Relaxed structures: Fm-3m Na2Se(110) on Pnma SnSe(100)

3 cells of Na2Se(110) on 5 of SnSe(100), with [1-10] along [001]; the film is strained by +1.8% and −3.2% in the plane and +0.5% along its normal. The learned potential PET-MAD placed the film on the substrate, for up to three pairs of terminations. DFT then relaxed up to 6 Å on each side of the interface, with the rest of the substrate held and the rest of the film rigid, and the same atoms of each slab alone.

The interface (48 Na, 64 Se and 40 Sn atoms), relaxed in r2SCAN+rVV10:
152
Lattice="0 4.6081 0 -20.561 0 0 0 0 53.76" pbc="T T F"
Sn -17.493 4.126 6.997
Sn -13.381 4.126 6.997
Sn -9.268 4.126 6.997
Sn -5.156 4.126 6.997
Sn -1.044 4.126 6.997
Se -19.549 2.27 7.302
Se -15.437 2.27 7.302
Se -11.324 2.27 7.302
Se -7.212 2.27 7.302
Se -3.1 2.27 7.302
Se -17.494 4.575 9.699
Se -13.382 4.575 9.699
Se -9.27 4.575 9.699
Se -5.158 4.575 9.699
Se -1.046 4.575 9.699
Sn -19.551 1.81 10.001
Sn -15.439 1.81 10.001
Sn -11.327 1.81 10.001
Sn -7.215 1.81 10.001
Sn -3.103 1.81 10.001
Sn -17.477 2.869 12.761
Sn -13.365 2.869 12.761
Sn -9.252 2.869 12.761
Sn -5.14 2.869 12.761
Sn -1.028 2.869 12.761
Se -19.533 0.089 13.096
Se -15.421 0.089 13.096
Se -11.309 0.089 13.096
Se -7.196 0.089 13.096
Se -3.084 0.089 13.096
Se -17.477 2.393 15.486
Se -13.365 2.393 15.486
Se -9.252 2.393 15.486
Se -5.14 2.393 15.486
Se -1.028 2.393 15.486
Sn -19.533 0.565 15.821
Sn -15.421 0.565 15.821
Sn -11.309 0.565 15.821
Sn -7.196 0.565 15.821
Sn -3.084 0.565 15.821
Sn -17.477 4.043 18.504
Sn -13.365 4.043 18.504
Sn -9.252 4.043 18.504
Sn -5.14 4.043 18.504
Sn -1.028 4.043 18.504
Se -19.533 2.216 18.839
Se -15.421 2.216 18.839
Se -11.309 2.216 18.839
Se -7.196 2.216 18.839
Se -3.084 2.216 18.839
Se -17.477 4.519 21.229
Se -13.365 4.519 21.229
Se -9.252 4.519 21.229
Se -5.14 4.519 21.229
Se -1.028 4.519 21.229
Sn -19.533 1.739 21.564
Sn -15.421 1.739 21.564
Sn -11.309 1.739 21.564
Sn -7.196 1.739 21.564
Sn -3.084 1.739 21.564
Sn -17.529 2.94 24.26
Sn -13.321 2.946 24.277
Sn -9.296 2.947 24.279
Sn -5.086 2.939 24.26
Se -11.308 0.169 24.448
Se -15.417 0.145 24.619
Se -7.198 0.145 24.616
Se -19.547 0.167 24.562
Se -3.066 0.164 24.569
Sn -1.023 2.942 24.553
Se -17.451 2.452 27.004
Se -5.163 2.45 27.001
Se -13.364 2.443 27.09
Se -9.251 2.442 27.095
Sn -15.411 0.592 27.264
Sn -7.204 0.59 27.262
Sn -19.425 0.548 27.428
Sn -11.31 0.547 27.374
Sn -3.19 0.547 27.426
Se -1.027 2.449 27.449
Na -16.625 3.063 29.914
Na -6.034 3.062 29.912
Na -13.036 3.071 30.007
Na -9.62 3.07 30.009
Na -19.961 3.032 30.07
Na -2.701 3.031 30.063
Se -18.296 0.74 30.243
Se -4.367 0.74 30.241
Se -11.328 0.774 30.267
Se -14.794 3.06 32.383
Se -7.867 3.06 32.384
Na -2.748 0.741 32.549
Na -16.518 0.756 32.471
Na -13.078 0.757 32.513
Na -9.583 0.757 32.516
Na -6.143 0.755 32.469
Se -1.052 3.045 32.492
Na -19.918 0.74 32.55
Se -18.185 0.751 34.883
Se -11.331 0.751 34.883
Se -4.477 0.751 34.883
Na -19.921 3.055 34.882
Na -16.452 3.055 34.883
Na -13.067 3.055 34.882
Na -9.598 3.055 34.883
Na -6.214 3.055 34.882
Na -2.744 3.055 34.883
Na -19.878 0.751 37.277
Na -16.494 0.751 37.276
Na -13.025 0.751 37.277
Na -9.641 0.751 37.276
Na -6.171 0.751 37.277
Na -2.787 0.751 37.276
Se -14.758 3.055 37.277
Se -7.904 3.055 37.277
Se -1.051 3.055 37.277
Se -18.185 0.751 39.672
Se -11.331 0.751 39.672
Se -4.477 0.751 39.672
Na -19.921 3.055 39.671
Na -16.452 3.055 39.672
Na -13.067 3.055 39.671
Na -9.598 3.055 39.672
Na -6.214 3.055 39.671
Na -2.744 3.055 39.672
Na -19.878 0.751 42.066
Na -16.494 0.751 42.065
Na -13.025 0.751 42.066
Na -9.641 0.751 42.065
Na -6.171 0.751 42.066
Na -2.787 0.751 42.065
Se -14.758 3.055 42.066
Se -7.904 3.055 42.066
Se -1.051 3.055 42.066
Na -19.933 3.054 44.433
Na -16.447 3.055 44.43
Na -13.079 3.054 44.433
Na -9.593 3.055 44.43
Na -6.225 3.054 44.433
Na -2.74 3.055 44.43
Se -18.188 0.751 44.525
Se -11.334 0.751 44.525
Se -4.481 0.751 44.525
Na -20.046 0.752 46.782
Na -16.341 0.753 46.785
Na -13.193 0.752 46.782
Na -9.488 0.753 46.785
Na -6.339 0.752 46.782
Na -2.634 0.753 46.785
Se -14.763 3.057 46.759
Se -7.909 3.057 46.759
Se -1.055 3.057 46.759

The strained slab of Fm-3m Na2Se(110) alone (48 Na and 24 Se atoms), relaxed in r2SCAN+rVV10:
72
Lattice="0 4.6081 0 -20.561 0 0 0 0 30.24" pbc="T T F"
Se -18.192 0.756 6.836
Se -11.338 0.756 6.836
Se -4.485 0.756 6.836
Na -19.77 3.061 6.81
Na -16.621 3.06 6.813
Na -12.916 3.061 6.81
Na -9.768 3.06 6.813
Na -6.063 3.061 6.81
Na -2.914 3.06 6.813
Se -14.762 3.059 9.071
Se -7.909 3.059 9.071
Se -1.055 3.059 9.071
Na -19.876 0.755 9.163
Na -16.506 0.754 9.16
Na -13.022 0.755 9.163
Na -9.653 0.754 9.16
Na -6.169 0.755 9.163
Na -2.799 0.754 9.16
Se -18.186 0.754 11.528
Se -11.333 0.754 11.528
Se -4.479 0.754 11.528
Na -19.923 3.059 11.527
Na -16.453 3.059 11.528
Na -13.069 3.059 11.527
Na -9.6 3.059 11.528
Na -6.215 3.059 11.527
Na -2.746 3.059 11.528
Na -19.88 0.755 13.923
Na -16.496 0.755 13.922
Na -13.026 0.755 13.923
Na -9.642 0.755 13.922
Na -6.173 0.755 13.923
Na -2.788 0.755 13.922
Se -14.759 3.059 13.923
Se -7.906 3.059 13.923
Se -1.052 3.059 13.923
Se -18.186 0.754 16.317
Se -11.333 0.754 16.317
Se -4.479 0.754 16.317
Na -19.923 3.059 16.316
Na -16.453 3.059 16.317
Na -13.069 3.059 16.316
Na -9.6 3.059 16.317
Na -6.215 3.059 16.316
Na -2.746 3.059 16.317
Na -19.88 0.755 18.712
Na -16.496 0.755 18.711
Na -13.026 0.755 18.712
Na -9.642 0.755 18.711
Na -6.173 0.755 18.712
Na -2.788 0.755 18.711
Se -14.759 3.059 18.712
Se -7.906 3.059 18.712
Se -1.052 3.059 18.712
Na -19.934 3.058 21.079
Na -16.448 3.059 21.076
Na -13.081 3.058 21.079
Na -9.595 3.059 21.076
Na -6.227 3.058 21.079
Na -2.741 3.059 21.076
Se -18.189 0.755 21.171
Se -11.336 0.755 21.171
Se -4.482 0.755 21.171
Na -20.048 0.756 23.427
Na -16.343 0.757 23.43
Na -13.194 0.756 23.427
Na -9.489 0.757 23.43
Na -6.341 0.756 23.427
Na -2.636 0.757 23.43
Se -14.764 3.061 23.405
Se -7.911 3.061 23.405
Se -1.057 3.061 23.405
